Relaxed structures from a DFT study of a free-standing (010) film of 6 cation layers cut from monoclinic (P21/c) ZrO2; with 2 NH3 taken up on each face per 27 Å² cell

They can include metastable forms, forms that only their symmetry keeps from distorting, and reference structures, such as a clean host or a free molecule. Many lattices were held, and may come from another functional. Learned potentials proposed many of the starting structures, and made any amorphous part.

A film (12 H, 4 N, 24 O and 12 Zr atoms), relaxed in r2SCAN+rVV10:
52
Lattice="5.1297 0 0 0.84 5.2242 0 0 0 32.8" pbc="T T F"
H 1.508 0.821 6.99
H 5.421 1.966 7.055
H 5.123 0.363 7.41
N 0.668 1.123 7.471
H 3.057 3.03 7.634
H 3.768 1.612 8.103
N 3.29 2.438 8.421
O 3.323 5.049 8.774
H 1.678 4.134 8.878
O 0.905 3.542 8.954
Zr 1.7 1.498 9.666
Zr 4.235 3.769 10.035
O 4.97 1.663 10.507
O 2.32 0.134 11.23
O 2.719 2.723 11.163
O 5.459 4.337 11.656
Zr 3.925 1.1 12.242
Zr 2.092 4.142 12.694
O 0.54 0.88 13.278
O 3.255 2.528 13.704
O 3.683 5.145 13.852
O 0.968 3.49 14.293
Zr 1.691 1.531 14.876
Zr 4.329 3.723 15.309
O 5.042 1.749 15.893
O 2.332 0.113 16.371
O 2.752 2.725 16.429
O 5.462 4.361 16.906
Zr 3.909 1.111 17.49
Zr 2.111 4.143 17.923
O 0.548 0.878 18.507
O 3.263 2.534 18.948
O 3.675 5.141 19.095
O 0.96 3.492 19.521
Zr 1.673 1.531 20.106
Zr 4.345 3.713 20.558
O 5.04 1.726 21.144
O 2.299 0.112 21.637
O 2.74 2.747 21.569
O 5.391 4.275 22.293
Zr 3.816 1.158 22.765
Zr 2.121 4.11 23.133
O 0.486 0.931 23.846
H 1.259 1.523 23.921
O 2.904 2.438 24.025
N 3.711 5.051 24.379
H 4.188 4.224 24.697
H 2.638 0.418 25.166
N 1.089 3.736 25.328
H 5.544 2.976 25.389
H 5.841 4.58 25.742
H 1.929 3.435 25.81

A film (12 H, 4 N, 24 O and 12 Zr atoms), relaxed in r2SCAN+rVV10:
52
Lattice="5.1297 0 0 0.84 5.2242 0 0 0 33" pbc="T T F"
H 1.498 0.811 7.015
H 5.415 1.961 7.076
H 5.112 0.361 7.44
N 0.66 1.119 7.496
H 3.054 3.032 7.656
H 3.764 1.614 8.126
N 3.287 2.44 8.445
O 3.32 5.053 8.797
H 1.675 4.136 8.898
O 0.902 3.545 8.973
Zr 1.697 1.501 9.69
Zr 4.233 3.774 10.057
O 4.968 1.669 10.533
O 2.716 2.728 11.185
O 2.318 0.14 11.254
O 5.457 4.343 11.677
Zr 3.922 1.106 12.266
Zr 2.09 4.147 12.715
O 0.536 0.882 13.305
O 3.253 2.533 13.728
O 3.68 5.15 13.875
O 0.963 3.492 14.31
Zr 1.688 1.537 14.899
Zr 4.327 3.73 15.332
O 5.044 1.759 15.923
O 2.328 0.122 16.397
O 2.75 2.733 16.449
O 5.464 4.373 16.918
Zr 3.905 1.116 17.51
Zr 2.107 4.145 17.948
O 0.532 0.868 18.547
O 3.257 2.533 18.97
O 3.671 5.147 19.121
O 0.94 3.475 19.516
Zr 1.672 1.539 20.12
Zr 4.347 3.732 20.591
O 5.055 1.751 21.199
O 2.735 2.761 21.587
O 2.275 0.12 21.668
O 5.433 4.312 22.255
Zr 3.794 1.176 22.729
Zr 2.138 4.106 23.218
H 1.208 1.612 23.919
N 0.455 0.929 23.981
O 2.957 2.457 24.062
O 3.747 5.074 24.345
H 2.62 0.621 24.852
H 0.149 0.92 24.949
H 5.031 4.134 25.079
N 0.847 3.737 25.213
H 0.767 2.758 25.452
H 1.315 4.198 25.985

A film (12 H, 4 N, 24 O and 12 Zr atoms), relaxed in r2SCAN+rVV10:
52
Lattice="5.1297 0 0 0.84 5.2242 0 0 0 32.7" pbc="T T F"
H 0.844 0.301 7.05
H 5.262 1.789 6.977
N 0.339 1.003 7.579
H 0.617 3.573 7.795
H 4.552 0.647 7.864
H 3.028 3.229 7.894
O 3.335 2.477 8.415
O 3.438 5.102 8.658
N 0.893 3.547 8.771
H 1.637 4.234 8.861
Zr 1.729 1.505 9.521
Zr 4.215 3.779 10.006
O 5.023 1.708 10.498
O 2.311 0.14 11.139
O 2.695 2.724 11.076
O 5.476 4.362 11.537
Zr 3.929 1.111 12.146
Zr 2.091 4.145 12.618
O 0.52 0.854 13.225
O 3.251 2.525 13.62
O 3.677 5.136 13.765
O 0.952 3.469 14.189
Zr 1.688 1.522 14.791
Zr 4.325 3.716 15.224
O 5.044 1.75 15.82
O 2.331 0.108 16.287
O 2.748 2.722 16.342
O 5.465 4.36 16.813
Zr 3.908 1.105 17.407
Zr 2.109 4.137 17.838
O 0.545 0.869 18.426
O 3.26 2.527 18.863
O 3.673 5.134 19.009
O 0.956 3.484 19.433
Zr 1.671 1.524 20.021
Zr 4.343 3.707 20.471
O 5.038 1.72 21.059
O 2.738 2.742 21.483
O 2.298 0.106 21.551
O 5.389 4.269 22.206
Zr 3.814 1.152 22.679
Zr 2.119 4.104 23.046
O 0.485 0.924 23.759
H 1.258 1.516 23.835
O 2.899 2.431 23.939
N 3.71 5.043 24.291
H 4.189 4.217 24.608
H 2.637 0.409 25.08
N 1.089 3.731 25.245
H 5.544 2.971 25.309
H 1.93 3.43 25.723
H 5.842 4.575 25.659
